Relaxed surfaces of Mo3Be2 (P4/mbm)

Miller indices refer to the conventional cell with roughly a = 6.2 Å, c = 3.2 Å. A slab's termination, or an adsorbate's site, needn't be the most stable one. Unless it was free, the lattice is the bulk crystal's, which may come from another functional.

A (211) slab (32 Be and 48 Mo atoms), relaxed in RPBE with the first 41 atoms held:
80
Lattice="8.9993 0 0 -4.3657 13.3185 0 0 0 23.0468" pbc="T T F"
Mo 0.233 0.071 6.298
Be 6.22 6.231 6.661
Be -0.453 12.862 6.671
Be 2.807 2.802 6.752
Be 5.167 9.456 6.768
Mo 1.895 12.316 6.937
Mo -0.46 5.608 6.954
Mo 6.833 3.769 7.146
Mo 0.118 10.381 7.095
Be 7.243 1.22 7.236
Be 1.771 4.574 7.218
Mo 4.249 4.815 7.195
Be 4.063 11.218 7.161
Mo -2.472 11.539 7.189
Mo 0.341 2.5 7.336
Be 0.597 7.855 7.285
Mo 2.668 9.191 7.31
Mo 4.848 1.697 7.596
Mo -1.801 8.363 7.563
Mo 2.345 0.785 8.139
Mo 4.62 7.433 8.121
Mo 2.111 6.5 8.748
Mo 4.404 13.142 8.775
Be 6.31 0.254 8.947
Be -0.354 6.917 8.946
Be 5.181 3.612 9.013
Be -1.522 10.274 8.996
Mo 6.548 5.666 9.129
Mo -0.131 12.299 9.137
Mo 2.725 3.383 9.237
Mo 0.141 4.473 9.188
Mo 5.026 10.031 9.236
Mo 2.464 11.122 9.157
Mo 7.249 2.435 9.547
Be 4.142 5.367 9.511
Mo 0.527 9.12 9.525
Be -2.557 12.032 9.522
Be 0.712 2.034 9.611
Be 2.993 8.7 9.562
Mo 4.644 1.521 10.289
Mo -2.059 8.176 10.258
Be 1.874 7.664 10.937
Mo 2.059 0.577 11.02
Be 8.591 0.999 10.985
Be 7.442 4.331 11.037
Mo 4.337 7.262 11.002
Be 0.777 10.983 11.027
Mo -0.14 6.318 11.305
Mo 2.191 12.985 11.312
Mo 5.036 4.032 11.419
Mo 2.442 5.226 11.36
Mo -1.647 10.715 11.407
Mo 4.755 11.897 11.39
Be 6.405 6.085 11.537
Be 2.939 2.783 11.602
Be 5.275 9.444 11.601
Be -0.257 12.74 11.552
Mo 0.474 3.198 11.796
Mo 2.816 9.877 11.772
Mo 6.964 2.264 12.425
Mo 0.243 8.912 12.412
Mo 4.382 1.334 12.985
Mo -2.265 8 12.954
Mo -0.085 0.509 13.238
Mo 2.242 7.195 13.211
Be 1.987 1.846 13.26
Be 0.808 5.122 13.326
Be 4.338 8.475 13.312
Mo 7.333 4.873 13.355
Mo 4.754 5.929 13.403
Mo 0.69 11.478 13.361
Be 3.156 11.801 13.391
Mo -1.904 12.638 13.448
Mo 3.042 4.095 13.592
Mo 5.322 10.701 13.61
Be 6.416 0.243 13.781
Be -0.227 6.888 13.788
Be 5.359 3.461 13.887
Be -1.33 10.155 13.874
Mo 2.36 9.63 14.249

A (211) slab with O added as an adsorbate (32 Be, 48 Mo and 1 O atoms), relaxed in RPBE with the first 41 atoms held:
81
Lattice="8.9993 0 0 -4.3657 13.3185 0 0 0 23.0468" pbc="T T F"
Mo 0.233 0.071 6.298
Be 6.22 6.231 6.661
Be -0.453 12.862 6.671
Be 2.807 2.802 6.752
Be 5.167 9.456 6.768
Mo 1.895 12.316 6.937
Mo -0.46 5.608 6.954
Mo 6.833 3.769 7.146
Mo 0.118 10.381 7.095
Be 7.243 1.22 7.236
Be 1.771 4.574 7.218
Mo 4.249 4.815 7.195
Be 4.063 11.218 7.161
Mo -2.472 11.539 7.189
Mo 0.341 2.5 7.336
Be 0.597 7.855 7.285
Mo 2.668 9.191 7.31
Mo 4.848 1.697 7.596
Mo -1.801 8.363 7.563
Mo 2.345 0.785 8.139
Mo 4.62 7.433 8.121
Mo 2.111 6.5 8.748
Mo 4.404 13.142 8.775
Be 6.31 0.254 8.947
Be -0.354 6.917 8.946
Be 5.181 3.612 9.013
Be -1.522 10.274 8.996
Mo 6.548 5.666 9.129
Mo -0.131 12.299 9.137
Mo 2.725 3.383 9.237
Mo 0.141 4.473 9.188
Mo 5.026 10.031 9.236
Mo 2.464 11.122 9.157
Mo 7.249 2.435 9.547
Be 4.142 5.367 9.511
Mo 0.527 9.12 9.525
Be -2.557 12.032 9.522
Be 0.712 2.034 9.611
Be 2.993 8.7 9.562
Mo 4.644 1.521 10.289
Mo -2.059 8.176 10.258
Be 1.86 7.669 10.917
Mo 2.062 0.577 11.019
Be 8.591 1 10.983
Be 7.439 4.333 11.04
Mo 4.332 7.266 11
Be 0.778 10.973 11.03
Mo -0.143 6.317 11.319
Mo 2.195 12.974 11.313
Mo 5.028 4.024 11.414
Mo 2.422 5.229 11.383
Mo -1.639 10.719 11.405
Mo 4.757 11.897 11.386
Be 6.397 6.081 11.539
Be 2.937 2.777 11.589
Be 5.275 9.452 11.587
Be -0.251 12.738 11.552
Mo 0.485 3.206 11.776
Mo 2.823 9.878 11.77
Mo 6.972 2.275 12.412
Mo 0.247 8.884 12.436
Mo -2.264 8.036 12.915
Mo 4.397 1.341 12.981
Mo -0.074 0.512 13.233
Mo 2.318 7.227 13.164
Be 1.986 1.86 13.259
Be 4.376 8.494 13.321
Mo 7.377 4.917 13.399
Mo 4.766 5.934 13.405
Mo 0.706 11.476 13.359
Be 3.164 11.798 13.391
Mo -1.897 12.644 13.444
Be 0.868 5.104 13.521
Mo 3.13 4.063 13.572
Mo 5.337 10.702 13.604
Be 6.431 0.253 13.772
Be 5.42 3.471 13.876
Be -1.315 10.158 13.874
Be -0.175 6.956 13.991
Mo 2.384 9.618 14.258
O -0.213 5.532 14.66

A (211) slab with O added as an adsorbate (32 Be, 48 Mo and 1 O atoms), relaxed in RPBE with the first 41 atoms held:
81
Lattice="8.9993 0 0 -4.3657 13.3185 0 0 0 23.0468" pbc="T T F"
Mo 0.233 0.071 6.298
Be 6.22 6.231 6.661
Be -0.453 12.862 6.671
Be 2.807 2.802 6.752
Be 5.167 9.456 6.768
Mo 1.895 12.316 6.937
Mo -0.46 5.608 6.954
Mo 6.833 3.769 7.146
Mo 0.118 10.381 7.095
Be 7.243 1.22 7.236
Be 1.771 4.574 7.218
Mo 4.249 4.815 7.195
Be 4.063 11.218 7.161
Mo -2.472 11.539 7.189
Mo 0.341 2.5 7.336
Be 0.597 7.855 7.285
Mo 2.668 9.191 7.31
Mo 4.848 1.697 7.596
Mo -1.801 8.363 7.563
Mo 2.345 0.785 8.139
Mo 4.62 7.433 8.121
Mo 2.111 6.5 8.748
Mo 4.404 13.142 8.775
Be 6.31 0.254 8.947
Be -0.354 6.917 8.946
Be 5.181 3.612 9.013
Be -1.522 10.274 8.996
Mo 6.548 5.666 9.129
Mo -0.131 12.299 9.137
Mo 2.725 3.383 9.237
Mo 0.141 4.473 9.188
Mo 5.026 10.031 9.236
Mo 2.464 11.122 9.157
Mo 7.249 2.435 9.547
Be 4.142 5.367 9.511
Mo 0.527 9.12 9.525
Be -2.557 12.032 9.522
Be 0.712 2.034 9.611
Be 2.993 8.7 9.562
Mo 4.644 1.521 10.289
Mo -2.059 8.176 10.258
Be 1.874 7.656 10.926
Mo 2.05 0.564 11.014
Be 8.585 1.006 10.985
Be 7.423 4.323 11.018
Mo 4.349 7.274 10.989
Be 0.78 10.985 11.02
Mo -0.152 6.296 11.336
Mo 2.19 12.982 11.314
Mo 5.015 4.05 11.448
Mo 2.446 5.224 11.363
Mo -1.648 10.707 11.406
Mo 4.751 11.895 11.392
Be 6.381 6.09 11.537
Be -0.265 12.727 11.54
Be 2.912 2.772 11.584
Be 5.278 9.446 11.6
Mo 0.455 3.212 11.839
Mo 2.82 9.87 11.764
Mo 6.951 2.276 12.44
Mo 0.253 8.922 12.393
Mo 4.357 1.308 12.946
Mo -2.264 7.982 12.95
Mo -0.099 0.499 13.23
Be 1.966 1.837 13.244
Mo 2.256 7.208 13.186
Mo -1.568 4.909 13.306
Be 4.354 8.471 13.3
Be 0.859 5.119 13.359
Mo 0.688 11.475 13.354
Be 3.151 11.79 13.396
Mo -1.903 12.636 13.447
Mo 4.78 5.972 13.452
Mo 3.022 4.025 13.606
Mo 5.329 10.694 13.61
Be 6.405 0.251 13.774
Be -0.182 6.921 13.815
Be -1.325 10.144 13.875
Be 5.398 3.433 14.017
Mo 2.34 9.606 14.245
O 4.631 4.494 14.872

A (211) slab with O added as an adsorbate (32 Be, 48 Mo and 1 O atoms), relaxed in RPBE with the first 41 atoms held:
81
Lattice="8.9993 0 0 -4.3657 13.3185 0 0 0 23.0468" pbc="T T F"
Mo 0.233 0.071 6.298
Be 6.22 6.231 6.661
Be -0.453 12.862 6.671
Be 2.807 2.802 6.752
Be 5.167 9.456 6.768
Mo 1.895 12.316 6.937
Mo -0.46 5.608 6.954
Mo 6.833 3.769 7.146
Mo 0.118 10.381 7.095
Be 7.243 1.22 7.236
Be 1.771 4.574 7.218
Mo 4.249 4.815 7.195
Be 4.063 11.218 7.161
Mo -2.472 11.539 7.189
Mo 0.341 2.5 7.336
Be 0.597 7.855 7.285
Mo 2.668 9.191 7.31
Mo 4.848 1.697 7.596
Mo -1.801 8.363 7.563
Mo 2.345 0.785 8.139
Mo 4.62 7.433 8.121
Mo 2.111 6.5 8.748
Mo 4.404 13.142 8.775
Be 6.31 0.254 8.947
Be -0.354 6.917 8.946
Be 5.181 3.612 9.013
Be -1.522 10.274 8.996
Mo 6.548 5.666 9.129
Mo -0.131 12.299 9.137
Mo 2.725 3.383 9.237
Mo 0.141 4.473 9.188
Mo 5.026 10.031 9.236
Mo 2.464 11.122 9.157
Mo 7.249 2.435 9.547
Be 4.142 5.367 9.511
Mo 0.527 9.12 9.525
Be -2.557 12.032 9.522
Be 0.712 2.034 9.611
Be 2.993 8.7 9.562
Mo 4.644 1.521 10.289
Mo -2.059 8.176 10.258
Be 1.869 7.667 10.934
Mo 2.043 0.574 11.002
Be 8.588 0.991 10.976
Be 7.441 4.335 11.028
Mo 4.326 7.261 11.011
Be 0.773 10.982 11.024
Mo -0.153 6.321 11.324
Mo 2.164 13.009 11.345
Mo 2.441 5.228 11.366
Mo -1.662 10.7 11.406
Mo 4.743 11.886 11.394
Mo 5.042 3.999 11.466
Be 6.383 6.087 11.513
Be -0.284 12.719 11.526
Be 2.921 2.767 11.577
Be 5.266 9.432 11.6
Mo 0.452 3.194 11.81
Mo 2.817 9.879 11.779
Mo 7.032 2.283 12.384
Mo 0.238 8.917 12.405
Mo 4.309 1.277 12.95
Mo -2.277 7.981 12.955
Mo 0.016 0.44 13.209
Be 1.99 1.857 13.242
Mo 2.251 7.204 13.204
Mo 7.358 4.955 13.332
Be 0.81 5.127 13.347
Be 4.339 8.467 13.315
Mo 4.78 5.928 13.412
Mo 0.665 11.472 13.356
Be 3.13 11.836 13.437
Mo 3.048 4.109 13.537
Mo -1.895 12.653 13.452
Mo 5.308 10.683 13.612
Be -0.209 6.921 13.817
Be 6.413 0.36 13.907
Be -1.339 10.135 13.875
Be 5.406 3.295 14.033
Mo 2.364 9.626 14.25
O 5.961 1.829 14.294

A (310) slab (20 Be and 30 Mo atoms), relaxed in RPBE:
50
Lattice="3.2287 0 0 0 19.8212 0 0 0 23.5552" pbc="T T F"
Be 0 17.596 7.363
Be 0 6.456 7.574
Mo 1.614 11.995 7.571
Mo 1.614 8.306 7.69
Be 0 1.229 7.824
Mo 0 3.88 7.903
Mo 0 13.959 7.885
Be 0 10.133 8.16
Mo 1.614 19.23 8.346
Mo 1.614 16.061 8.425
Mo 1.614 5.525 9.19
Be 0 11.913 9.315
Mo 1.614 2.375 9.376
Mo 0 7.983 9.616
Be 0 0.492 9.793
Mo 0 17.799 9.91
Be 0 15.308 10.009
Mo 1.614 10.288 10.125
Mo 1.614 13.49 10.184
Be 0 3.97 10.28
Be 0 5.902 11.109
Mo 1.614 19.558 11.443
Mo 1.614 16.236 11.617
Be 0 9.395 11.696
Mo 0 1.982 11.778
Mo 0 11.893 11.778
Mo 1.614 7.55 11.938
Be 0 14.39 11.859
Mo 1.614 4.227 12.112
Be 0 17.883 12.446
Be 0 19.815 13.275
Mo 1.614 10.295 13.371
Mo 1.614 13.497 13.43
Be 0 8.477 13.546
Mo 0 5.986 13.645
Be 0 3.472 13.762
Mo 0 15.803 13.939
Mo 1.614 1.589 14.179
Be 0 11.872 14.24
Mo 1.614 18.26 14.365
Mo 1.614 7.725 15.131
Mo 1.614 4.556 15.21
Be 0 13.652 15.395
Mo 0 0.084 15.652
Be 0 2.735 15.731
Mo 0 9.826 15.67
Mo 1.614 15.48 15.865
Mo 1.614 11.79 15.984
Be 0 17.33 15.982
Be 0 6.19 16.192

A (310) slab with C added as an adsorbate (40 Be, 1 C and 60 Mo atoms), relaxed in RPBE with the first 54 atoms held:
101
Lattice="6.4574 0 0 0 19.8212 0 0 0 23.5552" pbc="T T F"
Be 0 17.596 6.113
Be 3.229 17.596 6.113
Be 0 6.456 6.324
Be 3.229 6.456 6.324
Mo 1.614 11.995 6.321
Mo 4.843 11.995 6.321
Mo 1.614 8.306 6.44
Mo 4.843 8.306 6.44
Be 0 1.229 6.574
Be 3.229 1.229 6.574
Mo 0 13.959 6.635
Mo 3.229 13.959 6.635
Mo 0 3.88 6.653
Mo 3.229 3.88 6.653
Be 0 10.133 6.91
Be 3.229 10.133 6.91
Mo 1.614 19.23 7.096
Mo 4.843 19.23 7.096
Mo 1.614 16.061 7.175
Mo 4.843 16.061 7.175
Mo 1.614 5.525 7.94
Mo 4.843 5.525 7.94
Mo 1.614 2.375 8.126
Mo 4.843 2.375 8.126
Be 0 11.913 8.065
Be 3.229 11.913 8.065
Mo 0 7.983 8.366
Mo 3.229 7.983 8.366
Be 0 0.492 8.543
Be 3.229 0.492 8.543
Mo 0 17.799 8.66
Mo 3.229 17.799 8.66
Be 0 15.308 8.759
Be 3.229 15.308 8.759
Mo 1.614 10.288 8.875
Mo 4.843 10.288 8.875
Mo 1.614 13.49 8.934
Mo 4.843 13.49 8.934
Be 0 3.97 9.03
Be 3.229 3.97 9.03
Be 0 5.902 9.859
Be 3.229 5.902 9.859
Mo 1.614 19.558 10.193
Mo 4.843 19.558 10.193
Be 0 9.395 10.446
Be 3.229 9.395 10.446
Mo 1.614 16.236 10.367
Mo 4.843 16.236 10.367
Mo 0 1.982 10.528
Mo 3.229 1.982 10.528
Mo 0 11.893 10.528
Mo 3.229 11.893 10.528
Be 0 14.39 10.609
Be 3.229 14.39 10.609
Mo 1.614 7.548 10.689
Mo 4.843 7.544 10.69
Mo 1.614 4.231 10.865
Mo 4.843 4.227 10.862
Be 0.046 17.89 11.158
Be 3.182 17.89 11.158
Mo 1.614 10.311 12.125
Mo 4.843 10.308 12.122
Be 0.005 19.813 12.053
Be 3.223 19.813 12.053
Mo 1.614 13.519 12.21
Mo 4.843 13.532 12.179
Be 0.001 8.478 12.299
Be 3.227 8.478 12.299
Mo 3.232 5.975 12.406
Mo 6.454 5.975 12.406
Be 0.001 3.458 12.522
Be 3.228 3.458 12.522
Mo 0.021 15.831 12.696
Mo 3.208 15.831 12.696
Mo 1.614 1.606 12.856
Mo 4.843 1.593 12.899
Mo 4.843 18.166 12.898
Be 3.237 11.898 12.997
Be 6.449 11.898 12.997
Mo 1.614 18.282 13.1
Mo 1.614 7.718 13.882
Mo 4.843 7.729 13.883
Mo 4.843 4.541 13.976
Mo 1.614 4.571 13.959
Be 3.291 13.688 14.177
Be 6.394 13.688 14.177
Mo 0.005 9.846 14.415
Mo 3.223 9.846 14.415
Be 0.065 2.646 14.459
Be 3.163 2.646 14.459
Mo 3.469 19.794 14.494
Mo 6.216 19.795 14.494
Mo 1.614 15.49 14.597
Mo 4.843 15.656 14.63
Mo 1.614 11.83 14.732
Mo 4.843 11.786 14.748
Be 0.004 17.439 14.804
Be 3.224 17.438 14.804
Be 3.239 6.193 14.944
Be 6.447 6.193 14.944
C 4.843 18.138 15.109

A (310) slab with C added as an adsorbate (40 Be, 1 C and 60 Mo atoms), relaxed in RPBE with the first 54 atoms held:
101
Lattice="6.4574 0 0 0 19.8212 0 0 0 23.5552" pbc="T T F"
Be 0 17.596 6.113
Be 3.229 17.596 6.113
Be 0 6.456 6.324
Be 3.229 6.456 6.324
Mo 1.614 11.995 6.321
Mo 4.843 11.995 6.321
Mo 1.614 8.306 6.44
Mo 4.843 8.306 6.44
Be 0 1.229 6.574
Be 3.229 1.229 6.574
Mo 0 13.959 6.635
Mo 3.229 13.959 6.635
Mo 0 3.88 6.653
Mo 3.229 3.88 6.653
Be 0 10.133 6.91
Be 3.229 10.133 6.91
Mo 1.614 19.23 7.096
Mo 4.843 19.23 7.096
Mo 1.614 16.061 7.175
Mo 4.843 16.061 7.175
Mo 1.614 5.525 7.94
Mo 4.843 5.525 7.94
Mo 1.614 2.375 8.126
Mo 4.843 2.375 8.126
Be 0 11.913 8.065
Be 3.229 11.913 8.065
Mo 0 7.983 8.366
Mo 3.229 7.983 8.366
Be 0 0.492 8.543
Be 3.229 0.492 8.543
Mo 0 17.799 8.66
Mo 3.229 17.799 8.66
Be 0 15.308 8.759
Be 3.229 15.308 8.759
Mo 1.614 10.288 8.875
Mo 4.843 10.288 8.875
Mo 1.614 13.49 8.934
Mo 4.843 13.49 8.934
Be 0 3.97 9.03
Be 3.229 3.97 9.03
Be 0 5.902 9.859
Be 3.229 5.902 9.859
Mo 1.614 19.558 10.193
Mo 4.843 19.558 10.193
Be 0 9.395 10.446
Be 3.229 9.395 10.446
Mo 1.614 16.236 10.367
Mo 4.843 16.236 10.367
Mo 0 1.982 10.528
Mo 3.229 1.982 10.528
Mo 0 11.893 10.528
Mo 3.229 11.893 10.528
Be 0 14.39 10.609
Be 3.229 14.39 10.609
Mo 1.614 7.548 10.689
Mo 4.843 7.539 10.69
Mo 1.614 4.225 10.87
Mo 4.843 4.228 10.863
Be 0.003 17.888 11.193
Be 3.225 17.888 11.193
Mo 1.614 10.295 12.122
Mo 4.843 10.301 12.125
Be 3.245 19.809 12.053
Be 6.441 19.809 12.053
Mo 1.614 13.503 12.177
Mo 4.843 13.505 12.188
Be 3.23 8.474 12.298
Be 6.456 8.474 12.298
Mo 3.236 5.976 12.405
Mo 6.45 5.976 12.405
Be 3.248 3.463 12.549
Be 6.438 3.463 12.549
Mo 1.614 1.642 12.713
Mo 3.229 15.813 12.695
Mo 6.457 15.813 12.695
Mo 4.843 1.578 12.976
Be 0.003 11.877 12.991
Be 3.226 11.877 12.991
Mo 4.843 18.217 13.053
Mo 1.614 18.257 13.107
Mo 1.614 4.613 13.944
Mo 1.614 7.724 13.882
Mo 4.843 7.722 13.881
Mo 4.843 4.529 14.003
Be 0.023 13.657 14.144
Be 3.205 13.657 14.144
Mo 0.001 9.837 14.418
Mo 3.228 9.837 14.418
Mo 0.124 0.156 14.476
Mo 3.105 0.156 14.476
Be 0.176 2.626 14.567
Be 3.053 2.625 14.567
Mo 4.843 15.447 14.62
Mo 1.614 15.525 14.612
Mo 1.614 11.785 14.74
Mo 4.843 11.811 14.733
Be 3.29 17.37 14.71
Be 6.396 17.37 14.71
Be 3.251 6.2 14.942
Be 6.435 6.2 14.942
C 1.614 1.516 14.954

A (310) slab with O added as an adsorbate (40 Be, 60 Mo and 1 O atoms), relaxed in RPBE with the first 54 atoms held:
101
Lattice="6.4574 0 0 0 19.8212 0 0 0 23.5552" pbc="T T F"
Be 0 17.596 6.113
Be 3.229 17.596 6.113
Be 0 6.456 6.324
Be 3.229 6.456 6.324
Mo 1.614 11.995 6.321
Mo 4.843 11.995 6.321
Mo 1.614 8.306 6.44
Mo 4.843 8.306 6.44
Be 0 1.229 6.574
Be 3.229 1.229 6.574
Mo 0 13.959 6.635
Mo 3.229 13.959 6.635
Mo 0 3.88 6.653
Mo 3.229 3.88 6.653
Be 0 10.133 6.91
Be 3.229 10.133 6.91
Mo 1.614 19.23 7.096
Mo 4.843 19.23 7.096
Mo 1.614 16.061 7.175
Mo 4.843 16.061 7.175
Mo 1.614 5.525 7.94
Mo 4.843 5.525 7.94
Mo 1.614 2.375 8.126
Mo 4.843 2.375 8.126
Be 0 11.913 8.065
Be 3.229 11.913 8.065
Mo 0 7.983 8.366
Mo 3.229 7.983 8.366
Be 0 0.492 8.543
Be 3.229 0.492 8.543
Mo 0 17.799 8.66
Mo 3.229 17.799 8.66
Be 0 15.308 8.759
Be 3.229 15.308 8.759
Mo 1.614 10.288 8.875
Mo 4.843 10.288 8.875
Mo 1.614 13.49 8.934
Mo 4.843 13.49 8.934
Be 0 3.97 9.03
Be 3.229 3.97 9.03
Be 0 5.902 9.859
Be 3.229 5.902 9.859
Mo 1.614 19.558 10.193
Mo 4.843 19.558 10.193
Be 0 9.395 10.446
Be 3.229 9.395 10.446
Mo 1.614 16.236 10.367
Mo 4.843 16.236 10.367
Mo 0 1.982 10.528
Mo 3.229 1.982 10.528
Mo 0 11.893 10.528
Mo 3.229 11.893 10.528
Be 0 14.39 10.609
Be 3.229 14.39 10.609
Mo 1.614 7.545 10.695
Mo 4.843 7.544 10.68
Mo 1.614 4.233 10.867
Mo 4.843 4.235 10.856
Be 3.23 17.883 11.195
Be 6.457 17.883 11.195
Be 0.001 0.001 12.024
Be 3.228 0.001 12.024
Mo 1.614 10.295 12.115
Mo 4.843 10.295 12.12
Mo 1.614 13.499 12.18
Mo 4.843 13.499 12.175
Be 3.234 8.472 12.297
Be 6.452 8.472 12.297
Mo 3.248 5.979 12.414
Mo 6.438 5.979 12.414
Be 3.236 3.471 12.506
Be 6.451 3.471 12.506
Mo 3.23 15.803 12.69
Mo 6.457 15.803 12.69
Mo 1.614 1.616 12.927
Mo 4.843 1.598 12.919
Be 0 11.872 12.989
Be 3.228 11.872 12.989
Mo 1.614 18.271 13.112
Mo 4.843 18.266 13.125
Mo 1.614 7.725 13.863
Mo 4.843 7.695 13.895
Mo 1.614 4.518 13.953
Mo 4.843 4.574 13.968
Be 3.235 13.65 14.148
Be 6.451 13.65 14.148
Mo 0.003 0.075 14.399
Mo 3.226 0.075 14.399
Mo 3.233 9.823 14.406
Mo 6.453 9.823 14.406
Be 3.254 2.73 14.469
Be 6.432 2.73 14.469
Mo 1.614 15.471 14.614
Mo 4.843 15.49 14.616
Mo 1.614 11.797 14.731
Mo 4.843 11.784 14.733
Be 0.014 17.33 14.738
Be 3.215 17.33 14.738
Be 0.085 6.177 15.081
Be 3.144 6.177 15.081
O 1.614 6.151 15.483

A (310) slab with O added as an adsorbate (40 Be, 60 Mo and 1 O atoms), relaxed in RPBE with the first 54 atoms held:
101
Lattice="6.4574 0 0 0 19.8212 0 0 0 23.5552" pbc="T T F"
Be 0 17.596 6.113
Be 3.229 17.596 6.113
Be 0 6.456 6.324
Be 3.229 6.456 6.324
Mo 1.614 11.995 6.321
Mo 4.843 11.995 6.321
Mo 1.614 8.306 6.44
Mo 4.843 8.306 6.44
Be 0 1.229 6.574
Be 3.229 1.229 6.574
Mo 0 13.959 6.635
Mo 3.229 13.959 6.635
Mo 0 3.88 6.653
Mo 3.229 3.88 6.653
Be 0 10.133 6.91
Be 3.229 10.133 6.91
Mo 1.614 19.23 7.096
Mo 4.843 19.23 7.096
Mo 1.614 16.061 7.175
Mo 4.843 16.061 7.175
Mo 1.614 5.525 7.94
Mo 4.843 5.525 7.94
Mo 1.614 2.375 8.126
Mo 4.843 2.375 8.126
Be 0 11.913 8.065
Be 3.229 11.913 8.065
Mo 0 7.983 8.366
Mo 3.229 7.983 8.366
Be 0 0.492 8.543
Be 3.229 0.492 8.543
Mo 0 17.799 8.66
Mo 3.229 17.799 8.66
Be 0 15.308 8.759
Be 3.229 15.308 8.759
Mo 1.614 10.288 8.875
Mo 4.843 10.288 8.875
Mo 1.614 13.49 8.934
Mo 4.843 13.49 8.934
Be 0 3.97 9.03
Be 3.229 3.97 9.03
Be 0 5.902 9.859
Be 3.229 5.902 9.859
Mo 1.614 19.558 10.193
Mo 4.843 19.558 10.193
Be 0 9.395 10.446
Be 3.229 9.395 10.446
Mo 1.614 16.236 10.367
Mo 4.843 16.236 10.367
Mo 0 1.982 10.528
Mo 3.229 1.982 10.528
Mo 0 11.893 10.528
Mo 3.229 11.893 10.528
Be 0 14.39 10.609
Be 3.229 14.39 10.609
Mo 1.611 7.547 10.701
Mo 4.846 7.547 10.701
Mo 1.617 4.226 10.859
Mo 4.84 4.226 10.859
Be 0 17.883 11.193
Be 3.229 17.883 11.193
Be 0 19.817 12.024
Be 3.229 19.816 12.024
Mo 1.615 10.294 12.137
Mo 4.843 10.294 12.137
Mo 1.613 13.505 12.176
Mo 4.844 13.505 12.176
Be 0 8.474 12.297
Be 3.229 8.48 12.288
Mo 0 5.973 12.408
Mo 3.229 5.976 12.373
Be 0 3.461 12.506
Be 3.229 3.462 12.506
Mo 0 15.806 12.687
Mo 3.229 15.807 12.687
Mo 1.615 1.588 12.937
Mo 4.842 1.588 12.937
Be 0 11.877 12.996
Be 3.229 11.886 12.988
Mo 1.614 18.258 13.114
Mo 4.844 18.258 13.114
Mo 1.606 4.559 13.948
Mo 4.851 4.559 13.948
Mo 1.631 7.715 13.899
Mo 4.826 7.715 13.899
Be 0 13.662 14.141
Be 3.229 13.668 14.135
Mo 0 0.08 14.4
Mo 3.229 0.085 14.4
Mo 3.229 9.867 14.412
Be 0 2.739 14.489
Be 3.229 2.751 14.48
Mo 0 9.857 14.453
Mo 1.616 15.48 14.618
Mo 4.842 15.48 14.618
Mo 1.615 11.822 14.741
Mo 4.843 11.822 14.741
Be 0 17.329 14.733
Be 3.229 17.332 14.734
Be 3.229 6.138 14.919
Be 0 6.243 15.082
O 0 7.809 15.33
